Relaxed structures from a DFT study of Ca in place of Pb at the 180° domain wall on (100) in tetragonal PbTiO3

They can include metastable forms and reference structures, such as a clean host or a free molecule. Learned potentials proposed many of the starting structures, and made any amorphous part.

The defect with the wall at one place (CaO108Pb35Ti36), relaxed in r2SCAN+rVV10:
180
Lattice="8.2658 0 0 0 7.8106 0 0.0004 0.0001 35.1343" pbc="T T T"
Pb 4.103 0.198 0.007
Pb 8.236 0.198 0.006
O 2.043 1.866 0.004
O 6.174 1.866 0.004
Pb 4.103 4.104 0.006
Pb 8.237 4.103 0.005
O 2.043 5.772 0.004
O 6.175 5.771 0.004
O 0.08 1.92 1.924
O 4.214 1.92 1.927
O 0.08 5.826 1.924
O 4.214 5.825 1.927
Ti 1.891 2.007 1.95
Ti 6.025 2.007 1.95
O 2.152 3.879 1.97
O 6.286 3.879 1.971
Ti 1.891 5.912 1.95
Ti 6.025 5.912 1.95
O 2.152 7.785 1.97
O 6.286 7.784 1.97
Pb 3.771 0.028 3.913
Pb 7.903 0.028 3.915
O 2.188 1.926 3.913
O 6.326 1.926 3.913
Pb 3.771 3.934 3.913
Pb 7.903 3.933 3.913
O 2.188 5.832 3.913
O 6.326 5.832 3.913
O 0.101 1.936 5.866
Ti 1.871 1.95 5.865
O 4.231 1.937 5.856
Ti 6.001 1.95 5.864
O 2.195 3.892 5.868
O 6.326 3.891 5.864
O 0.101 5.843 5.866
O 4.231 5.841 5.856
Ti 1.871 5.855 5.865
Ti 6.001 5.854 5.864
O 2.195 7.797 5.868
O 6.325 7.797 5.866
O 2.202 1.939 7.82
O 6.315 1.94 7.821
Pb 3.77 3.9 7.826
Pb 7.904 3.9 7.82
O 2.202 5.843 7.82
O 6.316 5.841 7.821
Pb 3.77 7.805 7.822
Pb 7.903 7.805 7.822
O 0.098 1.938 9.754
Ti 1.866 1.942 9.776
O 4.235 1.944 9.796
Ti 6.005 1.94 9.777
O 2.186 3.892 9.775
O 6.337 3.892 9.78
O 0.098 5.845 9.754
Ti 1.866 5.848 9.776
O 4.234 5.84 9.795
Ti 6.004 5.851 9.777
O 2.195 7.798 9.769
O 6.32 7.797 9.775
O 2.157 1.93 11.734
O 6.362 1.943 11.727
Pb 3.754 3.896 11.747
Pb 7.896 3.897 11.708
O 6.361 5.839 11.727
O 2.157 5.852 11.734
Pb 3.773 7.803 11.727
Pb 7.91 7.804 11.743
Ti 1.86 1.925 13.694
Ti 6.01 1.935 13.688
O 4.238 1.981 13.652
O 2.123 3.892 13.69
O 6.384 3.892 13.676
O 4.237 5.802 13.653
Ti 1.861 5.867 13.693
Ti 6.009 5.857 13.687
O 2.244 7.798 13.686
O 6.286 7.797 13.68
O 0.097 1.804 13.787
O 0.098 5.979 13.788
O 2.234 1.917 15.619
O 6.3 1.924 15.619
Pb 3.775 3.9 15.62
Pb 7.913 3.903 15.62
O 2.234 5.864 15.619
O 6.303 5.856 15.619
Pb 3.818 7.805 15.62
Ca 7.797 7.804 15.621
O 0.096 1.798 17.453
Ti 1.859 1.931 17.548
O 2.119 3.891 17.547
Ti 1.86 5.873 17.548
O 0.096 5.981 17.452
O 2.247 7.797 17.55
Ti 6.009 1.943 17.555
O 4.236 1.981 17.592
O 6.386 3.891 17.561
O 4.236 5.797 17.591
Ti 6.009 5.864 17.556
O 6.282 7.797 17.556
Pb 3.77 0.029 19.513
Pb 7.908 0.024 19.498
O 2.152 1.916 19.503
O 6.36 1.932 19.508
Pb 3.751 3.934 19.494
Pb 7.891 3.927 19.533
O 2.152 5.84 19.502
O 6.36 5.83 19.508
O 2.141 3.879 21.447
O 6.296 3.879 21.441
O 6.274 7.785 21.448
O 0.076 1.92 21.513
O 4.213 1.925 21.473
Ti 1.884 2.005 21.47
Ti 6.024 2.002 21.471
O 0.075 5.83 21.514
O 4.212 5.818 21.472
Ti 1.884 5.911 21.47
Ti 6.024 5.914 21.47
O 2.153 7.784 21.456
Pb 4.099 0.198 23.415
Pb 8.242 0.194 23.422
O 2.05 1.868 23.416
O 6.159 1.871 23.414
Pb 4.099 4.106 23.411
Pb 8.234 4.097 23.42
O 2.052 5.77 23.416
O 6.157 5.769 23.413
O 4 1.919 25.344
O 8.13 1.92 25.331
O 4 5.824 25.344
O 8.129 5.827 25.33
Ti 2.189 2.008 25.363
Ti 6.317 2.007 25.361
O 1.926 3.879 25.383
O 6.061 3.879 25.382
Ti 2.189 5.912 25.362
Ti 6.317 5.912 25.361
O 1.927 7.784 25.379
O 6.059 7.784 25.379
Pb 0.308 0.033 27.324
Pb 4.442 0.034 27.324
O 1.886 1.924 27.324
O 6.024 1.924 27.324
Pb 0.308 3.939 27.324
Pb 4.442 3.94 27.324
O 1.886 5.831 27.324
O 6.024 5.83 27.324
O 3.981 1.933 29.275
O 8.114 1.933 29.278
Ti 2.209 1.958 29.278
Ti 6.343 1.958 29.277
O 1.885 3.89 29.275
O 6.019 3.89 29.276
O 3.981 5.838 29.275
O 8.114 5.838 29.278
Ti 2.209 5.864 29.277
Ti 6.343 5.864 29.277
O 1.885 7.795 29.276
O 6.019 7.795 29.277
Pb 0.31 0.034 31.233
Pb 4.443 0.034 31.233
O 1.891 1.925 31.229
O 6.022 1.924 31.229
Pb 0.31 3.939 31.233
Pb 4.443 3.939 31.232
O 1.89 5.829 31.229
O 6.022 5.83 31.229
O 4.001 1.919 33.215
O 8.134 1.92 33.215
Ti 2.19 2.007 33.193
Ti 6.322 2.008 33.193
O 1.93 3.879 33.172
O 6.062 3.879 33.171
O 4.001 5.825 33.215
O 8.134 5.825 33.215
Ti 2.19 5.913 33.193
Ti 6.322 5.913 33.193
O 1.93 7.784 33.171
O 6.063 7.784 33.171
